Relaxed point defects in Ba3Sr2O8F2 (C2/m)

Each is one defect in a periodic cell, named by the atoms that it adds and removes. Nearby atoms may have rearranged, and its site needn't be the most stable one. Unless it was free, the lattice is the bulk crystal's, which may come from another functional.

One interstitial O atom (Ba24F16O65Sr16, charge -1, atomic moments summing to 0.8 μB), relaxed in r2SCAN:
121
Lattice="-7.6776 7.5695 0.0663 -7.6776 -7.5695 0.0663 -3.0716 0 16.5041" pbc="T T T"
Ba -3.829 -1.9 0.043
Ba -11.505 1.901 0.11
O -2.289 0.016 1.347
O -6.118 -5.677 1.393
O -9.968 -3.784 1.427
O -6.118 -1.893 1.393
O -9.967 -0.018 1.413
O -6.124 1.888 1.391
O -6.125 5.681 1.391
O -9.944 3.786 1.45
O -7.433 -5.67 2.093
O -11.3 -3.783 2.096
O -7.434 -1.899 2.092
O -11.273 -0.004 2.13
O -3.595 0.002 2.064
O -7.441 1.905 2.088
O -11.267 3.786 2.134
O -7.441 5.665 2.088
Ba -5.879 -3.787 3.448
Ba -5.897 0.013 3.432
Ba -5.902 3.782 3.438
Ba -9.733 -5.664 3.454
Ba -9.733 -1.905 3.455
Ba -13.573 -0.008 3.5
Ba -9.707 1.868 3.487
Ba -9.708 5.701 3.489
O -8.165 -3.785 4.732
O -4.344 -1.851 4.67
O -8.17 -0.098 4.687
O -12.021 1.85 4.737
O -4.313 1.914 4.713
O -11.991 -1.915 4.779
O -15.847 0.097 4.753
O -8.158 3.784 4.844
O -9.532 3.785 5.415
O -5.557 -1.921 5.538
O -1.674 -0.082 5.52
O -5.591 1.932 5.489
O -9.399 -3.784 5.57
O -13.269 -1.931 5.554
O -9.352 0.081 5.586
O -13.234 1.921 5.604
Sr -7.954 -5.704 6.613
Sr -7.954 -1.865 6.614
Sr -11.876 -0.054 6.647
Sr -4.198 0.054 6.581
Sr -11.772 -3.785 6.67
Sr -11.763 3.785 6.666
Sr -8.056 1.998 6.777
Sr -8.056 5.571 6.777
F -10.556 1.745 7.43
F -10.556 5.825 7.43
F -10.431 -5.699 7.538
F -6.666 -3.785 7.493
F -10.431 -1.87 7.537
F -6.593 0.021 7.488
F -6.439 3.785 7.544
F -14.27 -0.021 7.555
O -9.211 3.785 8.315
F -7.991 -5.699 9.091
F -11.756 -3.784 9.135
F -7.99 -1.87 9.091
F -11.831 0.021 9.14
F -4.153 -0.021 9.074
F -11.984 3.786 9.086
F -7.868 1.745 9.2
F -7.867 5.826 9.2
Sr -10.368 1.999 9.853
Sr -10.367 5.571 9.852
Sr -10.468 -5.705 10.014
Sr -6.65 -3.785 9.96
Sr -10.467 -1.864 10.013
Sr -6.547 -0.053 9.981
Sr -14.224 0.055 10.047
Sr -6.662 3.785 9.962
O -9.073 0.082 11.043
O -5.188 1.923 11.022
O -9.025 -3.784 11.056
O -12.865 -1.921 11.09
O -5.153 -1.931 11.075
O -16.75 -0.081 11.11
O -12.831 1.931 11.141
O -8.892 3.785 11.214
O -6.433 -1.913 11.849
O -10.266 3.786 11.786
O -10.258 -3.784 11.895
O -10.253 -0.099 11.944
O -2.576 0.099 11.878
O -14.111 1.915 11.915
O -6.4 1.852 11.892
O -14.078 -1.851 11.959
Ba -4.851 -0.008 13.13
Ba -8.714 1.868 13.142
Ba -8.715 5.701 13.14
Ba -8.689 -5.664 13.176
Ba -12.545 -3.787 13.182
Ba -8.688 -1.905 13.175
Ba -12.527 0.014 13.196
Ba -12.522 3.783 13.19
O -10.99 -5.67 14.537
O -7.123 -3.784 14.532
O -10.991 -1.9 14.536
O -7.15 -0.003 14.499
O -10.983 1.905 14.541
O -7.155 3.786 14.495
O -10.982 5.665 14.541
O -14.827 0.001 14.565
O -12.306 -5.677 15.236
O -8.455 -3.784 15.201
O -12.306 -1.892 15.236
O -8.456 -0.016 15.216
O -12.299 1.888 15.238
O -8.479 3.786 15.178
O -12.298 5.682 15.238
O -16.134 0.015 15.282
Ba -6.921 1.9 16.518
Ba -10.747 -7.561 16.566
Ba -10.746 -3.788 16.566
Ba -14.597 -1.9 16.586
Ba -10.745 -0.001 16.567
Ba -10.746 3.781 16.567

One interstitial F atom (Ba24F17O64Sr16, charge -1), relaxed in r2SCAN:
121
Lattice="-7.6776 7.5695 0.0663 -7.6776 -7.5695 0.0663 -3.0716 0 16.5041" pbc="T T T"
Ba -3.841 -1.897 0.038
Ba -11.519 1.898 0.104
O -2.296 0.021 1.337
O -6.125 -5.674 1.391
O -9.969 -3.785 1.42
O -6.124 -1.896 1.39
O -9.974 -0.021 1.404
O -6.129 1.883 1.38
O -9.951 3.785 1.438
O -6.129 5.685 1.38
O -7.437 -5.663 2.094
O -11.298 -3.785 2.094
O -7.437 -1.906 2.094
O -11.278 -0.006 2.124
O -3.6 0.007 2.057
O -7.444 1.903 2.077
O -11.272 3.785 2.126
O -7.444 5.668 2.077
Ba -5.897 0.012 3.426
Ba -5.898 3.785 3.431
Ba -9.735 -5.666 3.456
Ba -5.862 -3.784 3.468
Ba -9.736 -1.904 3.456
Ba -13.575 -0.012 3.493
Ba -9.709 1.868 3.469
Ba -9.709 5.701 3.468
O -8.164 -3.786 4.729
O -4.335 -1.829 4.675
O -8.161 -0.094 4.684
O -12.012 1.829 4.742
O -4.318 1.914 4.706
O -11.996 -1.914 4.772
O -15.839 0.091 4.75
O -8.143 3.784 4.832
O -9.531 3.786 5.371
O -1.677 -0.067 5.503
O -5.594 1.931 5.486
O -9.397 -3.784 5.568
O -13.271 -1.931 5.552
O -5.531 -1.946 5.562
O -9.354 0.068 5.569
O -13.21 1.945 5.627
Sr -7.952 -5.699 6.619
Sr -7.951 -1.871 6.619
Sr -11.876 -0.056 6.648
Sr -4.198 0.056 6.581
Sr -11.78 -3.785 6.665
Sr -11.68 3.784 6.686
Sr -8.068 1.987 6.757
Sr -8.068 5.583 6.756
F -10.521 1.719 7.447
F -10.521 5.85 7.447
F -10.437 -5.699 7.53
F -6.671 -3.785 7.504
F -10.437 -1.871 7.53
F -14.276 -0.029 7.542
F -6.598 0.029 7.476
F -6.48 3.785 7.527
F -9.221 3.785 8.309
F -8.001 -5.7 9.09
F -11.769 -3.785 9.117
F -8.001 -1.869 9.09
F -11.84 0.029 9.142
F -4.162 -0.029 9.075
F -11.958 3.784 9.097
F -7.917 1.722 9.177
F -7.918 5.847 9.176
Sr -10.372 1.987 9.867
Sr -6.759 3.785 9.939
Sr -10.372 5.581 9.867
Sr -10.489 -5.698 9.999
Sr -6.661 -3.785 9.956
Sr -10.49 -1.871 9.999
Sr -6.562 -0.055 9.973
Sr -14.24 0.055 10.039
O -9.043 -3.785 11.047
O -5.229 1.944 10.994
O -12.906 -1.943 11.061
O -5.169 -1.932 11.068
O -16.764 -0.066 11.118
O -9.085 0.063 11.052
O -12.846 1.933 11.133
O -8.911 3.784 11.252
O -6.446 -1.912 11.846
O -10.297 3.785 11.793
O -10.274 -3.783 11.889
O -14.107 -1.833 11.943
O -10.281 -0.086 11.934
O -2.603 0.09 11.869
O -6.429 1.833 11.877
O -14.122 1.912 11.913
Ba -4.87 -0.012 13.126
Ba -8.703 -5.665 13.165
Ba -12.576 -3.784 13.155
Ba -8.705 -1.904 13.165
Ba -12.548 0.01 13.192
Ba -8.729 1.868 13.154
Ba -12.546 3.785 13.19
Ba -8.73 5.701 13.152
O -11.004 -5.665 14.526
O -7.143 -3.784 14.523
O -11.004 -1.905 14.526
O -7.164 -0.006 14.496
O -10.996 1.902 14.541
O -7.169 3.785 14.495
O -10.996 5.667 14.541
O -14.842 0.005 14.563
O -12.318 -5.673 15.228
O -8.471 -3.784 15.198
O -12.317 -1.896 15.228
O -8.467 -0.02 15.217
O -12.311 1.885 15.239
O -8.491 3.785 15.18
O -12.311 5.686 15.239
O -16.145 0.021 15.283
Ba -6.924 1.898 16.513
Ba -10.757 -7.558 16.562
Ba -10.756 -3.784 16.561
Ba -14.601 -1.898 16.579
Ba -10.757 -0.012 16.561
Ba -10.757 3.785 16.562

Ba in place of one O atom (Ba25F16O63Sr16, charge +2), relaxed in r2SCAN:
120
Lattice="-7.6776 7.5695 0.0663 -7.6776 -7.5695 0.0663 -3.0716 0 16.5041" pbc="T T T"
O -9.915 -3.875 1.313
O -6.029 -1.914 1.348
O -2.225 -0.003 1.348
O -6.032 1.904 1.345
O -9.912 3.869 1.316
O -6.073 -5.689 1.374
O -9.95 -0.003 1.395
O -6.073 5.686 1.371
O -7.326 -1.888 2.045
O -3.543 -0.002 2.043
O -7.33 1.876 2.041
O -7.369 -5.662 2.103
O -11.196 -3.827 2.064
O -11.195 3.825 2.064
O -7.368 5.662 2.102
O -11.034 -0.005 2.423
Ba -9.511 -2.092 3.185
Ba -9.513 2.084 3.191
Ba -5.786 -3.782 3.349
Ba -5.791 3.768 3.337
Ba -9.659 -5.734 3.382
Ba -5.85 -0.004 3.434
Ba -9.656 5.728 3.385
Ba -13.539 -0.002 3.453
O -11.903 -2.048 4.662
O -4.166 -1.942 4.696
O -4.168 1.94 4.698
O -11.874 2.037 4.655
O -8.113 -3.841 4.805
O -8.097 3.847 4.797
O -15.752 0.005 4.938
O -8.152 -0.003 4.919
O -1.751 0.002 5.427
O -5.412 -1.939 5.481
Ba -10.445 -0.02 5.546
O -5.419 1.94 5.478
O -9.305 -3.434 5.626
O -12.985 -1.625 5.61
O -12.987 1.668 5.588
O -9.298 3.46 5.613
Sr -7.515 -1.942 6.561
Sr -4.016 0.002 6.588
Sr -7.529 1.938 6.559
Sr -11.721 3.699 6.643
Sr -8.204 -5.584 6.681
Sr -11.743 -3.691 6.652
Sr -8.187 5.593 6.677
Sr -12.718 0.031 7.443
F -10.491 -5.605 7.535
F -6.478 -3.975 7.484
F -6.381 0.002 7.518
F -6.489 3.96 7.483
F -10.48 5.614 7.532
F -10.74 -1.551 7.576
F -10.719 1.556 7.559
F -14.933 0.005 7.803
F -8.01 -1.892 8.956
F -4.096 -0.001 9.04
F -8.011 1.89 8.959
F -11.815 -3.707 9.104
F -11.803 3.703 9.096
F -8.12 -5.585 9.159
F -8.114 5.586 9.157
F -11.985 0.005 9.581
Sr -10.556 -5.644 10.034
Sr -6.688 -3.784 9.983
Sr -6.661 -0.001 9.966
Sr -6.685 3.781 9.983
Sr -10.553 5.643 10.031
Sr -10.47 -1.887 10.053
Sr -10.459 1.888 10.05
Sr -14.603 -0.001 10.311
O -5.222 -1.897 10.971
O -9.023 -0.002 11.039
O -5.223 1.893 10.974
O -9.065 -3.766 11.078
O -12.991 -1.931 11.106
O -12.993 1.93 11.103
O -9.061 3.767 11.078
O -16.811 -0.001 11.161
O -6.462 -1.9 11.796
O -6.464 1.898 11.798
O -10.315 -3.752 11.889
O -10.23 0 11.914
O -2.67 -0.001 11.861
O -10.313 3.749 11.886
O -14.185 -1.906 11.997
O -14.186 1.907 11.996
Ba -4.906 -0.002 13.111
Ba -8.763 -5.662 13.186
Ba -12.576 -3.783 13.188
Ba -8.702 -1.903 13.16
Ba -12.539 -0.001 13.181
Ba -8.702 1.9 13.161
Ba -12.576 3.78 13.186
Ba -8.764 5.66 13.186
O -7.157 -0.002 14.442
O -11.005 -5.689 14.502
O -7.146 -3.801 14.492
O -10.997 -1.9 14.501
O -14.849 -0.002 14.533
O -10.996 1.896 14.502
O -7.147 3.797 14.492
O -11.005 5.685 14.502
O -12.302 -5.692 15.22
O -8.45 -3.782 15.201
O -12.282 -1.878 15.25
O -8.456 -0.002 15.161
O -12.282 1.874 15.249
O -8.45 3.779 15.202
O -12.302 5.689 15.22
O -16.125 0 15.299
Ba -10.699 -3.805 16.484
Ba -14.569 -1.893 16.542
Ba -6.883 -1.867 16.468
Ba -10.692 -0.004 16.504
Ba -14.568 1.89 16.544
Ba -6.884 1.862 16.466
Ba -10.701 3.801 16.483
Ba -18.408 -0.002 16.588

Ba in place of one O atom (Ba25F16O63Sr16, charge -2), loosely relaxed in r2SCAN:
120
Lattice="-7.6776 7.5695 0.0663 -7.6776 -7.5695 0.0663 -3.0716 0 16.5041" pbc="T T T"
Ba -3.796 -1.917 0.035
Ba -3.8 1.905 0.038
O -6.135 -5.618 0.765
O -6.158 5.592 0.8
O -2.238 -0.009 1.299
O -9.894 -3.809 1.405
O -6.064 -1.858 1.363
O -6.059 1.845 1.363
O -9.876 3.807 1.397
O -9.585 -0.022 1.507
O -11.008 -0.009 1.837
O -3.579 -0.011 1.957
O -11.229 -3.726 2.075
O -7.326 -1.96 2.146
O -7.326 1.953 2.135
O -11.207 3.719 2.07
Ba -13.359 -0.007 2.421
O -7.408 -5.916 3.36
Ba -5.888 -3.986 3.366
Ba -9.676 -1.923 3.428
Ba -5.837 0.003 3.423
Ba -9.66 1.898 3.411
Ba -5.933 4.001 3.402
Ba -9.796 -5.707 3.498
Ba -9.789 5.696 3.507
O -7.408 5.972 3.452
O -12.076 1.48 4.534
O -12.088 -1.552 4.614
O -8.074 -0.02 4.737
O -4.338 -1.938 4.823
O -4.345 1.955 4.82
O -8.354 -3.821 4.938
O -8.334 3.759 4.921
Ba -14.513 0.072 5.204
O -5.589 -1.851 5.628
O -9.287 0.003 5.579
O -1.697 0.032 5.588
O -5.602 1.864 5.617
O -12.94 -1.995 5.749
O -12.837 2.062 5.661
O -9.574 3.521 5.726
O -9.568 -3.489 5.754
Sr -7.861 -1.885 6.627
Sr -11.459 0.005 6.555
Sr -4.049 0.009 6.573
Sr -7.88 1.88 6.633
Sr -11.873 -3.832 6.78
Sr -11.851 3.868 6.799
Sr -8.368 5.485 6.823
Sr -8.43 -5.462 6.88
F -6.626 -3.897 7.551
F -10.405 -1.89 7.641
F -6.594 0.003 7.558
F -10.393 1.901 7.64
F -6.642 3.875 7.554
F -10.607 -5.657 7.742
F -14.776 0.023 7.739
F -10.552 5.681 7.722
F -11.944 0.007 9.049
F -7.951 -1.914 9.087
F -4.192 -0.006 9.126
F -7.961 1.903 9.097
F -11.916 -3.78 9.221
F -11.903 3.791 9.227
F -8.135 5.608 9.222
F -8.151 -5.604 9.253
Sr -6.677 -3.783 10.012
Sr -10.557 -1.873 10.014
Sr -6.653 -0.004 9.956
Sr -10.548 1.873 10.013
Sr -6.682 3.781 10.009
Sr -14.421 -0.001 10.08
Sr -10.565 5.679 10.139
Sr -10.584 -5.675 10.153
O -12.924 -1.857 11.048
O -5.208 -1.884 11.043
O -9.054 -0.004 10.983
O -12.924 1.856 11.048
O -5.213 1.88 11.042
O -9.084 3.744 11.048
O -9.091 -3.74 11.051
O -16.765 0.001 11.16
O -6.465 -1.9 11.834
O -10.301 -0.002 11.802
O -6.468 1.891 11.834
O -10.307 -3.739 11.907
O -14.147 -1.921 11.896
O -2.629 -0.005 11.88
O -14.144 1.916 11.9
O -10.302 3.736 11.903
Ba -8.713 -1.857 13.127
Ba -4.931 -0.003 13.119
Ba -8.709 1.849 13.128
Ba -8.726 -5.651 13.18
Ba -12.55 -3.757 13.198
Ba -12.541 -0.007 13.157
Ba -12.545 3.748 13.194
Ba -8.723 5.643 13.174
O -7.144 -3.735 14.345
O -14.839 -0.007 14.307
O -7.146 3.725 14.348
O -11.058 -5.678 14.377
O -10.963 -1.873 14.442
O -10.961 1.853 14.431
O -11.054 5.67 14.375
O -7.117 -0.006 14.482
O -8.427 -3.66 15.087
O -12.276 -1.835 15.144
O -12.271 1.822 15.139
O -8.43 3.655 15.087
O -12.313 -5.614 15.171
O -16.049 -0.012 15.167
O -8.425 -0.004 15.176
O -12.312 5.604 15.165
Ba -3.079 -0.006 16.291
Ba -14.556 1.958 16.448
Ba -10.665 -3.779 16.546
Ba -14.565 -1.976 16.456
Ba -10.65 -0.009 16.51
Ba -10.663 3.754 16.53

Ba in place of one O atom (Ba25F16O63Sr16, charge -1, atomic moments summing to 0.9 μB), loosely relaxed in r2SCAN:
120
Lattice="-7.6776 7.5695 0.0663 -7.6776 -7.5695 0.0663 -3.0716 0 16.5041" pbc="T T T"
Ba -7.649 -3.843 0.074
O -6.044 -5.661 1.033
O -6.309 5.482 0.971
O -2.278 -0.008 1.304
O -6.084 1.815 1.339
O -9.987 -3.744 1.397
O -6.087 -1.929 1.367
O -9.668 0.047 1.385
O -9.85 3.842 1.403
O -11.033 -0.149 1.864
O -3.605 -0.026 1.98
O -11.311 -3.693 2.089
O -7.353 -1.995 2.142
O -7.374 1.891 2.071
O -11.174 3.707 2.067
Ba -13.326 -0.303 2.596
O -7.456 -5.937 2.691
Ba -5.795 -3.953 3.276
Ba -9.665 -1.932 3.414
Ba -5.848 0.01 3.413
Ba -9.669 1.848 3.377
Ba -6.065 3.922 3.396
Ba -9.888 -5.644 3.461
Ba -9.76 5.719 3.5
O -7.406 6.07 4.007
O -12.094 1.319 4.383
O -4.339 -1.924 4.728
O -8.062 -0.159 4.716
O -4.417 2.027 4.744
O -8.184 -4.037 4.906
O -8.229 3.447 4.853
O -12.166 -1.875 4.966
Ba -14.622 0.641 5.192
O -9.289 0.036 5.509
O -1.757 0.37 5.539
O -5.663 1.908 5.544
O -12.502 2.164 5.501
O -9.508 3.817 5.528
O -9.447 -3.54 5.563
O -5.514 -1.811 5.631
O -13.099 -1.556 6.097
Sr -4.037 0.082 6.544
Sr -7.798 -1.921 6.6
Sr -11.39 0.042 6.589
Sr -8.052 5.577 6.604
Sr -12.008 -3.671 6.711
Sr -7.904 1.841 6.689
Sr -11.72 3.954 6.776
Sr -8.631 -5.34 7.077
F -6.599 -3.944 7.536
F -6.591 -0.013 7.55
F -10.309 -1.957 7.581
F -10.292 1.983 7.612
F -6.682 3.789 7.552
F -10.372 5.767 7.584
F -14.761 0.213 7.697
F -10.826 -5.523 7.768
F -11.853 0.024 9.033
F -7.918 -1.951 9.07
F -4.174 -0.026 9.096
F -8.035 5.656 9.126
F -11.963 -3.702 9.222
F -7.972 1.868 9.157
F -11.842 3.824 9.192
F -8.195 -5.589 9.373
Sr -6.626 -3.79 10.009
Sr -10.539 -1.876 9.993
Sr -6.639 -0.031 9.965
Sr -10.507 1.886 10.017
Sr -6.692 3.792 10.007
Sr -10.484 5.701 10.032
Sr -14.413 0.01 10.056
Sr -10.646 -5.653 10.18
O -9.049 -0.014 11.009
O -12.906 1.858 11.048
O -9.062 3.79 11.048
O -9.105 -3.697 11.083
O -5.191 -1.898 11.052
O -12.933 -1.837 11.072
O -5.223 1.873 11.053
O -16.759 -0.007 11.169
O -6.453 -1.924 11.847
O -10.299 -0.056 11.823
O -10.319 -3.784 11.941
O -14.161 -1.917 11.912
O -2.639 -0.01 11.866
O -14.115 1.888 11.921
O -6.467 1.869 11.855
O -10.294 3.737 11.883
Ba -4.917 -0.024 13.134
Ba -8.718 1.826 13.11
Ba -8.714 -5.675 13.171
Ba -12.569 -3.782 13.203
Ba -8.714 -1.906 13.155
Ba -12.558 -0.05 13.158
Ba -12.544 3.751 13.182
Ba -8.75 5.647 13.154
O -7.14 -3.789 14.439
O -14.856 -0.039 14.429
O -10.983 1.809 14.407
O -7.175 3.697 14.358
O -11.036 5.668 14.44
O -11.037 -5.694 14.465
O -10.976 -1.952 14.5
O -7.129 -0.026 14.485
O -8.449 -3.767 15.145
O -12.289 1.788 15.113
O -8.467 3.66 15.084
O -12.328 -5.645 15.202
O -12.296 -1.894 15.187
O -16.113 0.008 15.223
O -8.438 -0.02 15.178
O -12.321 5.621 15.184
Ba -14.648 -2.016 16.428
Ba -3.105 -0.011 16.39
Ba -6.882 -1.937 16.524
Ba -10.663 -0.06 16.495
Ba -14.498 1.877 16.498
Ba -6.909 1.881 16.522
Ba -10.713 3.683 16.454

Ba in place of one F atom (Ba25F15O64Sr16, charge -1), loosely relaxed in r2SCAN:
120
Lattice="-7.6776 7.5695 0.0663 -7.6776 -7.5695 0.0663 -3.0716 0 16.5041" pbc="T T T"
Ba -11.523 -1.913 0.124
Ba -7.668 3.766 0.08
Ba -15.309 0.01 0.206
O -6.123 -5.613 1.27
O -9.917 -3.813 1.328
O -6.059 -1.855 1.266
O -9.97 0.014 1.336
O -2.279 0.032 1.298
O -6.134 1.886 1.338
O -6.136 5.663 1.345
O -9.94 3.79 1.37
O -11.281 -3.922 1.918
O -7.347 -1.887 2.015
O -3.561 0.013 2.05
O -7.462 1.837 2.021
O -7.354 -5.718 2.096
O -11.277 0.044 2.055
O -11.25 3.808 2.06
O -7.431 5.651 2.073
Ba -5.781 -3.867 3.342
Ba -9.578 -1.875 3.34
Ba -5.865 0.004 3.336
Ba -9.659 -5.619 3.406
Ba -9.705 5.704 3.367
Ba -9.823 1.893 3.459
Ba -5.854 3.819 3.461
Ba -13.389 -0.298 3.76
O -11.67 -2.246 4.314
O -7.948 -3.863 4.703
O -4.275 -1.849 4.68
O -15.875 0.037 4.726
O -8.074 0.099 4.748
O -4.33 1.824 4.668
O -8.212 3.724 4.746
O -12.223 1.955 4.907
O -5.559 -1.801 5.435
O -1.748 0.109 5.443
O -9.562 3.812 5.382
O -9.175 -3.787 5.52
O -9.347 0.068 5.52
O -5.485 2.065 5.589
O -13.634 -1.799 5.934
Sr -11.459 -3.693 6.237
Sr -7.849 -1.858 6.513
Sr -4.138 0.086 6.543
Sr -8.245 5.661 6.482
Sr -11.585 0.331 6.562
Sr -7.922 1.917 6.612
Sr -11.809 3.845 6.582
Sr -7.86 -5.716 6.67
F -6.498 -3.732 7.403
F -10.341 -1.844 7.425
F -10.413 -5.698 7.49
F -6.571 0.042 7.493
F -10.31 2.121 7.562
F -10.556 5.754 7.555
F -7.033 3.794 7.772
O -13.834 0.636 7.862
Ba -13.133 -1.734 8.248
F -11.58 -3.677 9
F -7.854 -1.89 9.016
F -8.228 -5.353 9.102
F -11.295 -0.044 9.068
F -4.215 0.078 9.052
F -11.827 3.847 9.123
F -8.094 5.891 9.061
F -8.08 1.788 9.174
Sr -6.505 -3.749 9.877
Sr -10.562 -5.587 9.969
Sr -10.099 -1.905 9.954
Sr -6.587 0.031 9.957
Sr -10.496 1.936 10.019
Sr -10.568 5.772 9.993
Sr -14.657 0.365 10.096
Sr -6.99 3.736 10.197
O -13.246 -1.711 10.93
O -5.289 2.096 10.955
O -5.158 -1.861 11.065
O -12.873 1.883 11.143
O -9.159 3.918 11.085
O -9.004 -3.839 11.198
O -16.789 0.041 11.198
O -8.972 0.062 11.162
O -10.347 -3.656 11.837
O -6.471 -1.883 11.776
O -2.726 0.116 11.788
O -10.287 -0.088 11.859
O -6.453 1.83 11.854
O -14.159 2.058 11.891
O -10.352 3.738 11.932
O -14.157 -2.036 12.062
Ba -12.591 -0.031 13.138
Ba -8.766 -5.645 13.21
Ba -12.548 -3.813 13.236
Ba -8.724 -1.894 13.192
Ba -4.905 -0.015 13.188
Ba -8.766 1.88 13.206
Ba -12.592 3.802 13.241
Ba -8.793 5.711 13.227
O -7.182 -0.017 14.444
O -7.201 3.788 14.44
O -11.006 -5.721 14.521
O -7.168 -3.774 14.491
O -11.029 -1.895 14.485
O -14.881 0.033 14.486
O -11.025 1.881 14.49
O -11.026 5.685 14.531
O -12.314 -5.677 15.22
O -8.484 -3.758 15.178
O -12.334 -1.881 15.2
O -8.479 -0.001 15.168
O -12.343 1.879 15.175
O -8.493 3.79 15.179
O -16.14 -0.016 15.279
O -12.321 5.702 15.253
Ba -6.899 -1.885 16.513
Ba -10.773 0 16.526
Ba -6.92 1.867 16.491
Ba -10.742 -3.782 16.557
Ba -14.589 1.879 16.583

Sr in place of one O atom (Ba24F16O63Sr17, charge -2), loosely relaxed in r2SCAN:
120
Lattice="-7.6776 7.5695 0.0663 -7.6776 -7.5695 0.0663 -3.0716 0 16.5041" pbc="T T T"
Ba -3.815 -1.904 0.038
Ba -7.596 3.837 0.069
O -6.136 5.708 0.829
O -6.306 -5.515 1.004
O -6.101 -1.809 1.326
O -2.228 -0.015 1.267
O -9.869 -3.817 1.407
O -9.758 0.029 1.37
O -6.081 1.896 1.38
O -9.943 3.768 1.41
O -3.562 0.001 1.942
O -11.114 0.097 1.921
O -11.213 -3.707 2.052
O -7.38 -1.891 2.081
O -7.363 1.965 2.138
O -11.285 3.726 2.074
Ba -13.46 0.098 2.598
Ba -9.758 -5.735 3.444
Ba -6.038 -3.962 3.387
Ba -9.71 -1.837 3.372
Ba -5.837 -0.012 3.42
Ba -9.727 1.938 3.449
Ba -5.885 3.99 3.367
O -7.41 5.921 3.38
Ba -9.803 5.679 3.514
O -7.417 -5.975 4.023
O -12.135 -1.367 4.557
O -8.086 0.163 4.705
O -4.389 -2.004 4.759
O -4.301 1.892 4.751
O -8.245 -3.359 4.9
O -8.327 3.822 4.925
O -12.157 1.858 4.969
Sr -14.573 -0.336 5.28
O -9.586 -3.836 5.384
O -9.289 -0.067 5.531
O -5.613 -1.864 5.595
O -1.642 -0.271 5.604
O -5.507 1.809 5.62
O -12.818 -2.057 5.678
O -9.536 3.408 5.717
O -13.094 1.612 6.116
Sr -3.963 -0.065 6.547
Sr -8.114 -5.501 6.579
Sr -11.422 -0.047 6.613
Sr -7.809 1.884 6.611
Sr -11.754 -3.91 6.74
Sr -7.852 -1.792 6.704
Sr -11.945 3.682 6.706
Sr -8.491 5.359 6.938
F -6.57 3.869 7.534
F -10.385 -5.703 7.594
F -6.674 -3.769 7.554
F -10.271 -2.006 7.578
F -6.548 0.03 7.579
F -10.352 1.882 7.647
F -14.676 -0.201 7.655
F -10.697 5.523 7.728
F -8.031 -5.66 9.107
F -11.855 -0.054 9.063
F -4.141 0.011 9.083
F -7.933 1.923 9.088
F -11.832 -3.817 9.17
F -7.968 -1.864 9.161
F -11.941 3.721 9.212
F -8.163 5.576 9.284
Sr -10.477 -5.701 10.026
Sr -6.669 -3.796 9.988
Sr -10.487 -1.895 9.998
Sr -14.397 -0.024 10.015
Sr -6.629 0.023 9.974
Sr -10.538 1.873 10.014
Sr -6.631 3.779 9.988
Sr -10.61 5.642 10.138
O -9.05 -3.802 11.026
O -12.902 -1.888 11.031
O -5.215 -1.878 11.036
O -9.034 0.003 11.012
O -12.924 1.799 11.036
O -5.179 1.882 11.032
O -16.754 -0.038 11.131
O -9.088 3.727 11.071
O -10.287 0.016 11.821
O -2.621 0.036 11.847
O -6.444 1.928 11.821
O -10.281 -3.716 11.861
O -14.126 -1.878 11.883
O -6.454 -1.877 11.85
O -14.14 1.942 11.884
O -10.314 3.749 11.916
Ba -8.723 -5.635 13.13
Ba -8.707 -1.844 13.134
Ba -4.914 0.024 13.114
Ba -8.712 1.883 13.145
Ba -12.541 -3.73 13.167
Ba -12.55 0.035 13.15
Ba -12.557 3.77 13.206
Ba -8.715 5.663 13.157
O -14.848 0.04 14.346
O -11.038 -5.634 14.389
O -7.154 -3.716 14.385
O -10.974 -1.814 14.415
O -7.141 3.776 14.378
O -11.056 5.691 14.377
O -7.126 0.025 14.485
O -10.977 1.921 14.48
O -12.322 -5.596 15.14
O -8.458 -3.696 15.091
O -12.286 -1.801 15.121
O -16.094 0.054 15.15
O -8.434 3.694 15.105
O -8.439 0.002 15.177
O -12.307 1.87 15.151
O -12.308 5.636 15.18
Ba -3.06 0.023 16.282
Ba -10.707 -3.696 16.472
Ba -14.577 -1.888 16.479
Ba -10.696 0.065 16.524
Ba -6.88 1.931 16.53
Ba -14.636 1.979 16.496
